Relaxed structures from a DFT study of SiMe3(NHSiMe3) adsorbed on bare θ-TaN(0001), ending in Ta

They can include metastable forms and reference structures, such as a clean host or a free molecule. Learned potentials proposed many of the starting structures, and made any amorphous part.

A slab (C6H19N37Si2Ta48), relaxed in rev-vdW-DF2 with the first 36 atoms held:
112
Lattice="10.1844 0 0 -5.0922 8.8199 0 0 0 33.1122" pbc="T T F"
Ta 0 0 5.017
Ta 5.092 0 5.017
Ta 2.546 1.47 5.017
Ta 7.638 1.47 5.017
Ta 0 2.94 5.017
Ta 5.092 2.94 5.017
Ta -2.546 4.41 5.017
Ta 2.546 4.41 5.017
Ta 0 5.88 5.017
Ta 5.092 5.88 5.017
Ta -2.546 7.35 5.017
Ta 2.546 7.35 5.017
N 3.394 0 6.462
N 8.487 0 6.462
N 0.849 1.47 6.462
N 5.941 1.47 6.462
N -1.698 2.94 6.462
N 3.395 2.94 6.462
N 0.849 4.41 6.462
N 5.941 4.41 6.462
N -1.698 5.88 6.462
N 3.394 5.88 6.462
N -4.243 7.35 6.462
N 0.849 7.35 6.462
Ta 0 0 7.907
Ta 5.092 0 7.907
Ta 2.546 1.47 7.907
Ta 7.638 1.47 7.907
Ta 0 2.94 7.907
Ta 5.092 2.94 7.907
Ta -2.546 4.41 7.907
Ta 2.546 4.41 7.907
Ta 0 5.88 7.907
Ta 5.092 5.88 7.907
Ta -2.546 7.35 7.907
Ta 2.546 7.35 7.907
N 8.487 0.002 9.357
N 0.847 1.468 9.353
N 5.941 1.473 9.355
N 3.398 2.938 9.355
N 8.481 2.944 9.357
N 0.847 4.409 9.352
N 5.942 4.409 9.362
N -1.7 5.877 9.359
N 3.396 5.88 9.353
N 0.851 7.348 9.353
N 5.94 7.348 9.356
N -1.696 8.818 9.352
Ta 0 0.001 10.806
Ta 2.549 1.468 10.797
Ta 7.636 1.478 10.81
Ta -0.005 2.941 10.798
Ta 5.094 2.942 10.813
Ta 2.547 4.406 10.796
Ta 7.635 4.413 10.821
Ta -0.001 5.875 10.801
Ta 5.092 5.879 10.81
Ta -2.546 7.347 10.805
Ta 2.547 7.349 10.8
Ta 0.004 8.819 10.797
N 8.482 0.011 12.242
N 0.851 1.48 12.206
N 5.931 1.469 12.219
N 3.39 2.937 12.223
N -1.694 2.961 12.231
N 0.854 4.404 12.211
N -1.693 5.875 12.24
N 3.377 5.87 12.209
N 0.849 7.341 12.209
N -4.237 7.356 12.223
N -1.687 8.818 12.215
N 5.944 4.404 12.271
Ta -0.004 0.005 13.689
Ta 2.52 1.474 13.67
Ta 7.621 1.479 13.687
Ta 0.018 2.934 13.659
Ta 5.069 2.905 13.743
Ta 2.534 4.402 13.669
Ta 0.021 5.886 13.685
Ta 5.07 5.867 13.661
Ta 2.53 7.318 13.701
Ta -2.511 7.366 13.674
Ta -0.02 8.809 13.661
Ta -2.488 4.415 13.812
H -4.23 7.349 14.766
C 3.293 8.764 15.15
H 2.799 7.828 15.626
H 4.736 1.955 15.739
Si 5.708 4.457 15.869
H 8.641 0.494 16.07
N 7.516 4.385 16.145
H 7.765 3.393 16.275
H 0.49 5.717 16.335
C 5.04 2.763 16.468
H -2.108 7.602 16.474
H 5.069 6.722 16.884
H 0.387 4.061 16.968
H 5.808 2.283 17.097
H 4.129 2.95 17.057
H 3.82 5.472 17.073
C 4.904 5.661 17.111
C 0.083 5.102 17.161
Si -1.762 5.292 17.404
C -2.202 7.109 17.459
H -3.203 7.313 17.859
H 0.593 5.443 18.08
H 5.264 5.453 18.133
H -1.468 7.607 18.116
H -1.867 3.403 19.033
C -2.188 4.458 19.04
H 6.919 4.477 19.263
H -1.665 4.953 19.873

A slab (C6H19N37Si2Ta48), relaxed in vdW-DF2 with the first 36 atoms held:
112
Lattice="10.427 0 0 -5.2135 9.03 0 0 0 33.9009" pbc="T T F"
Ta 0 0 5.136
Ta 5.214 0 5.136
Ta 2.606 1.505 5.136
Ta 7.82 1.505 5.136
Ta 0 3.01 5.136
Ta 5.214 3.01 5.136
Ta -2.606 4.515 5.136
Ta 2.606 4.515 5.136
Ta 0 6.02 5.136
Ta 5.213 6.02 5.136
Ta -2.606 7.525 5.136
Ta 2.606 7.525 5.136
N 3.475 0 6.616
N 8.689 0 6.616
N 0.869 1.505 6.616
N 6.083 1.505 6.616
N -1.738 3.01 6.616
N 3.475 3.01 6.616
N 0.869 4.515 6.616
N 6.083 4.515 6.616
N -1.738 6.02 6.616
N 3.475 6.02 6.616
N -4.345 7.525 6.616
N 0.869 7.525 6.616
Ta 0 0 8.095
Ta 5.214 0 8.095
Ta 2.606 1.505 8.095
Ta 7.82 1.505 8.095
Ta 0 3.01 8.095
Ta 5.214 3.01 8.095
Ta -2.606 4.515 8.095
Ta 2.606 4.515 8.095
Ta 0 6.02 8.095
Ta 5.213 6.02 8.095
Ta -2.606 7.525 8.095
Ta 2.606 7.525 8.095
N 8.689 0.001 9.58
N 0.867 1.502 9.575
N 6.084 1.506 9.577
N 3.477 3.008 9.575
N 8.683 3.013 9.581
N 0.868 4.513 9.573
N 6.084 4.516 9.585
N -1.742 6.017 9.582
N 3.477 6.02 9.577
N 0.872 7.524 9.576
N 6.082 7.523 9.579
N -1.736 9.027 9.575
Ta -0.001 0.001 11.065
Ta 2.608 1.501 11.052
Ta 7.819 1.512 11.07
Ta -0.005 3.011 11.056
Ta 5.215 3.013 11.066
Ta 2.607 4.511 11.052
Ta 7.817 4.519 11.085
Ta 0 6.015 11.059
Ta 5.213 6.021 11.071
Ta -2.608 7.521 11.064
Ta 2.609 7.525 11.061
Ta 0.007 9.027 11.057
N 8.686 0.012 12.534
N 0.867 1.511 12.491
N 6.075 1.503 12.499
N -1.738 3.034 12.52
N 3.465 3.004 12.496
N 0.876 4.508 12.492
N -1.732 6.014 12.527
N 3.462 6.011 12.5
N -4.344 7.526 12.512
N 0.876 7.512 12.496
N -1.727 9.026 12.496
N 6.079 4.517 12.55
Ta 5.171 0.005 14
Ta 2.593 1.516 14
Ta 7.796 1.511 14.027
Ta 0.021 3.002 13.988
Ta 5.185 2.99 14.023
Ta 2.593 4.509 13.999
Ta 0.02 6.03 14.006
Ta 5.194 5.98 14.013
Ta -2.565 7.54 14.004
Ta 2.591 7.482 14.042
Ta 5.212 9.029 14.022
Ta -2.53 4.504 14.173
H -4.309 7.536 15.088
C 3.374 8.99 15.512
H 2.877 8.073 15.982
H 8.877 0.493 16.421
Si 5.814 4.484 16.379
N 7.658 4.421 16.593
H 7.888 3.424 16.661
H 5.346 1.993 16.952
H 0.505 5.21 16.982
H -1.735 7.523 17.015
H 5.394 6.927 17.167
C 5.144 2.973 17.382
H 4.024 5.848 17.44
H 4.065 3.07 17.519
C 5.114 5.918 17.465
H 0.12 3.634 17.664
C -0.011 4.712 17.806
Si -1.83 5.194 17.947
C -2.013 7.069 17.971
H -3.021 7.4 18.228
H 5.629 3.023 18.364
H 5.438 5.76 18.499
H 0.501 4.988 18.736
H -1.329 7.47 18.727
H 8.053 3.368 19.584
C -2.458 4.46 19.582
H 6.929 4.714 19.799
H -1.848 4.835 20.41
